Relaxed structures from a DFT study of the reaction CH3* + H* → CH4(g) (recombinative desorption) at two bonded surface atoms (Ga-CH3 and N-H) on otherwise clean GaN(10-10), strained by −3.0% in its plane

They can include metastable forms and reference structures, such as a clean host or a free molecule. Learned potentials proposed many of the starting structures, and made any amorphous part.

A slab (CGa48H20N48), relaxed in r2SCAN+rVV10 with the first 48 atoms held:
117
Lattice="12.3264 0 0 0 10.0378 0 0 0 25" pbc="T T F"
H 0 4.526 6
H 3.082 4.526 6
H 6.163 4.526 6
H 9.245 4.526 6
H 0 9.545 6
H 3.082 9.545 6
H 6.163 9.545 6
H 9.245 9.545 6
H 0 2.208 6.532
H 3.082 2.208 6.532
H 6.163 2.208 6.532
H 9.245 2.208 6.532
H 0 7.226 6.532
H 3.082 7.226 6.532
H 6.163 7.226 6.532
H 9.245 7.226 6.532
Ga 0 0 7.491
Ga 3.082 0 7.491
Ga 6.163 0 7.491
Ga 9.245 0 7.491
N 0 1.891 7.491
N 3.082 1.891 7.491
N 6.163 1.891 7.491
N 9.245 1.891 7.491
Ga 0 5.019 7.491
Ga 3.082 5.019 7.491
Ga 6.163 5.019 7.491
Ga 9.245 5.019 7.491
N 0 6.91 7.491
N 3.082 6.91 7.491
N 6.163 6.91 7.491
N 9.245 6.91 7.491
Ga 1.541 2.509 8.427
Ga 4.622 2.509 8.427
Ga 7.704 2.509 8.427
Ga 10.786 2.509 8.427
N 1.541 4.4 8.427
N 4.622 4.4 8.427
N 7.704 4.4 8.427
N 10.786 4.4 8.427
Ga 1.541 7.528 8.427
Ga 4.622 7.528 8.427
Ga 7.704 7.528 8.427
Ga 10.786 7.528 8.427
N 1.541 9.419 8.427
N 4.622 9.419 8.427
N 7.704 9.419 8.427
N 10.786 9.419 8.427
N 1.551 1.883 10.249
N 4.622 1.873 10.236
N 7.694 1.883 10.249
N 10.786 1.877 10.246
N 1.539 6.889 10.242
N 4.622 6.895 10.243
N 7.705 6.889 10.242
N 10.786 6.892 10.244
Ga 1.538 4.962 10.279
Ga 4.622 4.97 10.267
Ga 7.707 4.962 10.278
Ga 10.786 4.965 10.286
Ga 1.54 9.995 10.279
Ga 4.622 9.99 10.278
Ga 7.705 9.995 10.279
Ga 10.786 9.988 10.282
Ga 0.005 2.49 11.19
Ga 3.105 2.474 11.224
Ga 6.14 2.473 11.224
Ga 9.24 2.49 11.19
N 3.091 4.389 11.249
N 6.154 4.389 11.249
Ga 0 7.51 11.188
Ga 3.077 7.518 11.178
Ga 6.168 7.518 11.178
Ga 9.245 7.51 11.188
N 0.002 4.398 11.27
N 9.242 4.398 11.27
N 0.001 9.416 11.261
N 3.079 9.42 11.256
N 6.166 9.42 11.256
N 9.244 9.417 11.261
N 0.002 1.862 13.067
N 3.121 1.889 13.076
N 6.125 1.889 13.075
N 9.243 1.862 13.067
Ga 3.049 4.949 13.111
Ga 6.196 4.949 13.11
N 0.002 6.876 13.066
N 3.077 6.86 13.052
N 6.167 6.86 13.052
N 9.243 6.876 13.066
Ga 0.003 4.967 13.195
Ga 9.242 4.967 13.194
Ga 0 9.991 13.181
Ga 3.079 10.019 13.171
Ga 6.166 10.02 13.171
Ga 9.244 9.991 13.181
Ga 4.622 7.667 13.734
Ga 1.562 2.621 13.79
Ga 7.683 2.621 13.79
Ga 10.786 2.635 13.798
Ga 1.546 7.661 13.787
Ga 7.698 7.661 13.787
Ga 10.786 7.655 13.794
N 4.622 4.37 14.016
N 4.622 9.423 14.047
N 1.555 4.408 14.094
N 7.69 4.408 14.093
N 10.785 4.414 14.098
N 1.546 9.437 14.084
N 7.699 9.436 14.084
N 10.786 9.433 14.087
Ga 4.623 2.421 14.211
H 4.623 4.744 14.964
C 4.628 1.878 16.086
H 3.754 1.26 16.302
H 5.504 1.262 16.295
H 4.63 2.737 16.76

A slab (Ga48H16N48), relaxed in r2SCAN+rVV10 with the first 48 atoms held:
112
Lattice="12.3264 0 0 0 10.0378 0 0 0 25" pbc="T T F"
H 0 4.526 6
H 3.082 4.526 6
H 6.163 4.526 6
H 9.245 4.526 6
H 0 9.545 6
H 3.082 9.545 6
H 6.163 9.545 6
H 9.245 9.545 6
H 0 2.208 6.532
H 3.082 2.208 6.532
H 6.163 2.208 6.532
H 9.245 2.208 6.532
H 0 7.226 6.532
H 3.082 7.226 6.532
H 6.163 7.226 6.532
H 9.245 7.226 6.532
Ga 0 0 7.491
Ga 3.082 0 7.491
Ga 6.163 0 7.491
Ga 9.245 0 7.491
N 0 1.891 7.491
N 3.082 1.891 7.491
N 6.163 1.891 7.491
N 9.245 1.891 7.491
Ga 0 5.019 7.491
Ga 3.082 5.019 7.491
Ga 6.163 5.019 7.491
Ga 9.245 5.019 7.491
N 0 6.91 7.491
N 3.082 6.91 7.491
N 6.163 6.91 7.491
N 9.245 6.91 7.491
Ga 1.541 2.509 8.427
Ga 4.622 2.509 8.427
Ga 7.704 2.509 8.427
Ga 10.786 2.509 8.427
N 1.541 4.4 8.427
N 4.622 4.4 8.427
N 7.704 4.4 8.427
N 10.786 4.4 8.427
Ga 1.541 7.528 8.427
Ga 4.622 7.528 8.427
Ga 7.704 7.528 8.427
Ga 10.786 7.528 8.427
N 1.541 9.419 8.427
N 4.622 9.419 8.427
N 7.704 9.419 8.427
N 10.786 9.419 8.427
N 1.541 1.874 10.243
N 4.622 1.874 10.243
N 7.704 1.874 10.243
N 10.786 1.874 10.243
N 1.541 6.893 10.243
N 4.622 6.893 10.243
N 7.704 6.893 10.243
N 10.786 6.893 10.243
Ga 1.541 4.967 10.281
Ga 4.622 4.967 10.281
Ga 7.704 4.967 10.281
Ga 10.786 4.967 10.281
Ga 1.541 9.986 10.281
Ga 4.622 9.986 10.281
Ga 7.704 9.986 10.281
Ga 10.786 9.986 10.281
Ga 0 2.491 11.188
Ga 3.082 2.491 11.188
Ga 6.163 2.491 11.188
Ga 9.245 2.491 11.188
Ga 0 7.51 11.188
Ga 3.082 7.51 11.188
Ga 6.163 7.51 11.188
Ga 9.245 7.51 11.188
N 0 4.397 11.261
N 3.082 4.397 11.261
N 6.163 4.396 11.261
N 9.245 4.396 11.261
N 0 9.415 11.261
N 3.082 9.415 11.261
N 6.163 9.415 11.261
N 9.245 9.415 11.261
N 0 1.857 13.063
N 3.082 1.857 13.063
N 6.163 1.857 13.063
N 9.245 1.857 13.063
N 0 6.876 13.063
N 3.082 6.876 13.063
N 6.163 6.876 13.063
N 9.245 6.876 13.063
Ga 0 4.967 13.181
Ga 3.082 4.967 13.181
Ga 6.163 4.967 13.181
Ga 9.245 4.967 13.18
Ga 0 9.986 13.18
Ga 3.082 9.986 13.18
Ga 6.163 9.986 13.181
Ga 9.245 9.986 13.18
Ga 1.541 2.633 13.797
Ga 4.622 2.633 13.797
Ga 7.704 2.634 13.797
Ga 10.786 2.633 13.797
Ga 1.541 7.653 13.797
Ga 4.622 7.652 13.797
Ga 7.704 7.652 13.797
Ga 10.786 7.652 13.797
N 1.541 4.412 14.088
N 4.622 4.412 14.088
N 7.704 4.412 14.087
N 10.786 4.412 14.088
N 1.541 9.431 14.087
N 4.622 9.431 14.088
N 7.704 9.431 14.087
N 10.786 9.431 14.087
